Relaxed structures from a DFT study of these cases:
- a Si dangling bond (backed by two Si and one Ge) with P in place of the Si near the interface of HfO2/SiO2 on Si0.75Ge0.25(001) strained to Si
- a Si dangling bond (backed by two Si and one Ge) near the interface of HfO2/SiO2 on Si0.75Ge0.25(001) strained to Si

They can include metastable forms and reference structures, such as a clean host or a free molecule. Learned potentials proposed many of the starting structures, and made any amorphous part.

A periodic cell (Ge22H3Hf33O130PSi99), relaxed in HSE06:
288
Lattice="10.8885 0 0 0 10.8885 0 1.0626 -0.3853 38.1647" pbc="T T T"
O 2.837 2.757 0.11
Si 4.042 3.851 0.242
O 8.307 8.132 0.158
Si 9.473 9.262 0.218
Si 1.592 1.739 0.343
Si 1.993 7.058 0.302
Si 4.06 9.387 0.294
Si 7.2 6.979 0.416
Si 7.491 1.795 0.508
Si 9.126 3.558 0.51
Si 0.239 8.13 1.514
Si 8.506 0.042 1.647
Ge 2.82 0.051 1.561
Si 5.667 2.765 1.629
Si 3.062 5.502 1.645
Ge 5.576 8.174 1.641
Ge 8.292 5.383 1.75
Ge 0.056 2.744 1.776
Si 4.286 1.367 2.954
Ge 1.546 4.207 3.001
Si 9.802 6.782 2.971
Si 1.51 9.514 2.983
Ge 7.008 9.608 2.978
Si 6.904 4.084 3.149
Si 4.326 6.797 3.12
Si 9.755 1.283 3.186
Si 5.6 0.031 4.383
Ge 2.919 2.73 4.362
Si 8.336 2.706 4.433
Si 0.19 5.499 4.442
Si 2.903 8.193 4.375
Ge 8.391 8.152 4.352
Si 5.638 5.465 4.524
Si 0.248 10.835 4.479
Si 1.575 1.362 5.809
Si 6.963 1.359 5.754
Si 4.245 4.097 5.788
Si 9.723 4.088 5.786
Si 1.556 6.848 5.755
Si 7.031 6.824 5.83
Si 4.272 9.539 5.779
Si 9.728 9.512 5.777
Ge 8.342 -0.004 7.136
Ge 5.598 2.707 7.143
Si 2.951 0.038 7.17
Si 11.085 2.725 7.164
Ge 2.892 5.475 7.16
Si 8.398 5.466 7.174
Ge 11.057 8.139 7.168
Si 5.645 8.183 7.172
Si 9.72 1.364 8.526
Si 1.529 4.102 8.548
Ge 6.985 4.109 8.538
Si 4.305 6.802 8.548
Ge 1.549 9.562 8.543
Si 4.278 1.367 8.589
Si 9.714 6.792 8.599
Si 6.996 9.528 8.561
Si 5.678 0.022 9.927
Si 11.009 -0.006 9.911
Ge 8.345 2.695 9.95
Si 2.934 2.795 9.899
Si 5.613 5.442 9.947
Ge 2.945 8.164 9.945
Si 8.35 8.176 9.937
Si 11.084 5.442 9.951
Si 1.529 1.398 11.111
Si 9.692 4.108 11.285
Si 1.55 6.8 11.327
Si 6.978 6.807 11.264
Si 4.357 9.55 11.268
Si 6.982 1.339 11.392
Si 4.292 4.094 11.38
Si 9.67 9.536 11.361
Ge 2.939 0.104 12.47
Ge 11.046 2.65 12.542
Si 2.969 5.542 12.711
Ge 8.315 5.467 12.687
Ge 5.665 8.164 12.707
Si 11.083 8.175 12.678
Si 8.299 -0.025 12.803
Si 5.638 2.689 12.79
Si 1.631 9.614 13.848
Ge 1.567 4.058 13.881
Si 4.277 1.225 14.091
Si 9.743 1.315 14.059
Si 9.713 6.859 14.069
Si 6.962 4.095 14.156
Si 4.245 6.929 14.185
Ge 6.928 9.517 14.325
Si 2.651 2.471 15.229
Si 10.9 5.209 15.214
Si 0.528 0.18 15.28
Si 8.693 2.969 15.312
Si 3.305 8.85 15.29
Si 5.835 5.758 15.449
P 5.039 10.443 15.484
Si 8.221 7.853 15.636
O 1.539 1.383 15.722
O 9.798 4.102 15.77
O 7.062 6.741 15.888
H 0.773 5.819 16.323
O 3.064 3.28 16.572
O 8.168 2.196 16.651
O 11.191 10.243 16.682
O 2.537 8.737 16.768
O 5.116 5.399 16.866
O 8.903 8.076 17.116
Si 1.306 9.378 17.638
O 6.473 3.543 18.046
Si 2.59 3.375 18.113
Si 7.861 2.716 18.15
O 1.071 3.981 18.222
O 10.049 5.914 18.155
Si 5.313 4.642 18.27
Si 9.82 7.505 18.338
O 11.267 8.23 18.304
O 9.225 3.479 18.626
O 2.666 1.904 18.745
O 3.825 4.211 18.777
Si 10.506 4.49 18.796
O 1.955 10.266 18.823
O 7.473 1.506 19.12
O 5.943 5.563 19.445
Si 2.056 0.752 19.675
O 9.066 7.765 19.777
O 11.441 1.257 20.046
O 6.662 10.08 20.131
Si 7.528 0.55 20.406
O 10.717 4.715 20.369
O 9.118 0.253 20.615
O 2.917 0.574 21.023
Si 6.377 5.186 20.96
Si 10.385 1.026 21.217
O 7.818 4.535 21.246
Si 9.207 7.988 21.378
Hf 5.995 8.798 21.45
O 5.271 4.164 21.594
O 6.369 6.658 21.658
O 7.062 1.215 21.793
O 3.244 5.765 21.831
O 10.358 8.949 21.788
Hf 9.711 4.462 21.982
O 4.152 8.233 22.043
O 10.029 2.411 22.058
O 9.317 6.572 22.219
O 7.851 8.552 22.182
O 2.848 3.152 22.33
O 1.557 7.711 22.316
Si 3.881 4.374 22.354
O 11.044 0.282 22.498
Si 3.016 7.194 22.534
O 5.418 10.256 22.736
Hf 3.131 1.04 22.931
O 11.274 4.806 23.308
Hf 0.701 9.241 23.298
O 2.598 9.964 23.445
Hf 7.576 6.633 23.477
Hf 6.576 0.85 23.682
O 4.886 1.935 23.732
O 1.583 1.824 23.882
O 3.837 4.604 24.008
O 6.468 5.011 23.985
Hf 10.434 1.547 24.111
O 8.852 4.866 24.101
O 8.404 1.985 24.163
O 3.349 7.214 24.206
O 5.881 7.608 24.204
Hf 1.841 3.834 24.336
Hf 4.446 9.195 24.286
O 11.46 7.831 24.825
Hf 10.422 6.034 24.887
O 8.724 7.438 24.938
O 10.641 10.616 24.897
O 6.219 10.156 25.053
O 3.711 0.332 25.233
Hf 7.496 3.609 25.175
Hf 5.041 5.92 25.15
O 11.002 3.067 25.419
O 1.373 5.486 25.614
O 6.571 1.679 25.685
Hf 4.534 2.188 25.867
O 2.711 3.009 26.052
O 5.582 4.009 26.091
Hf 2.155 7.316 26.172
O 3.708 8.774 26.186
O 6.695 6.269 26.49
O 3.752 6.025 26.669
O 8.61 9.764 26.679
O 9.783 5.995 26.763
Hf 6.827 -0.246 26.913
Hf 8.3 7.578 26.939
O 1.458 0.772 27.02
O 1.281 9.12 27.035
Hf 10.528 10.427 26.95
O 7.983 3.752 27.07
Hf 3.02 10.469 27.073
O 9.93 1.454 27.204
Hf 0.936 2.709 27.319
O 4.692 0.899 27.51
O 6.505 8.823 27.723
Hf 6.509 4.916 28.057
O 1.94 6.897 28.227
O 9.975 7.929 28.179
O 7.26 1.137 28.341
O 10.385 3.912 28.361
Hf 8.872 2.496 28.54
O 2.24 3.78 28.48
O 4.907 3.679 28.629
Hf 3.377 5.464 28.652
O 8.024 6.171 28.704
Hf 9.956 5.856 28.905
O 5.215 6.395 29.006
O 2.772 9.712 29.036
O 10.621 10.324 29.03
Hf 0.831 8.506 29.137
Hf 5.594 1.879 29.361
O 0.919 1.864 29.521
O 7.296 3.461 29.569
Hf 5.768 8.331 29.551
O 5.404 10.481 29.81
O 3.73 1.505 30.059
O 11.062 6.932 30.272
O 9.264 1.864 30.428
Hf 2.355 2.966 30.362
O 2.893 5.1 30.536
O 7.378 8.21 30.536
Hf 10.891 0.479 30.743
Hf 3.61 10.363 30.684
O 9.541 4.639 30.917
O 0.899 9.351 31.045
O 4.415 8.479 31.059
O 5.854 2.489 31.406
Hf 7.927 3.232 31.559
O 1.946 0.838 31.761
O 1.064 3.679 31.825
Si 10.583 4.486 32.13
Si 7.714 8.402 32.101
O 3.51 3.381 32.222
O 7.074 4.914 32.247
Hf 11.16 7.857 32.303
O 9.88 0.09 32.438
O 2.399 7.207 32.421
O 9.172 7.839 32.359
O 7.467 9.945 32.483
Hf 2.517 5.18 32.617
Si 4.829 2.591 32.674
O 7.816 1.699 32.795
O 11.242 5.803 32.775
O 6.509 7.583 32.917
O 3.214 9.833 32.862
O 4.25 1.112 33.039
Si 8.412 0.24 33.087
O 4.734 5.946 33.103
Hf 4.057 7.946 33.124
Si 2.743 0.466 33.151
O 9.776 3.575 33.239
Si 6.381 5.934 33.252
O 5.425 3.301 34.015
O 11.185 8.702 34.099
O 1.919 0.775 34.466
O 2.443 5.191 34.578
O 8.266 0.055 34.71
O 7.188 5.835 34.666
Si 9.984 3.418 34.897
O 3.422 7.598 34.98
O 11.509 2.871 35.242
O 8.797 2.484 35.429
O 9.627 4.892 35.44
O 9.264 7.446 35.414
O 3.485 2.515 35.499
Si 5.109 2.774 35.541
Si 10.758 8.12 35.532
Si 1.954 1.941 35.6
Si 8.486 6.045 35.628
Si 2.446 6.437 35.601
Si 7.806 1.225 35.72
O 6.196 1.551 35.664
O 11.83 6.967 35.886
O 5.439 3.756 36.801
O 10.81 9.185 36.788
O 1.863 1.242 37.056
O 2.846 5.862 37.071
O 7.866 5.975 37.125
O 8.111 0.766 37.228
H 5.774 9.576 37.252
H 10.678 3.605 37.354
O 4.002 7.914 37.989
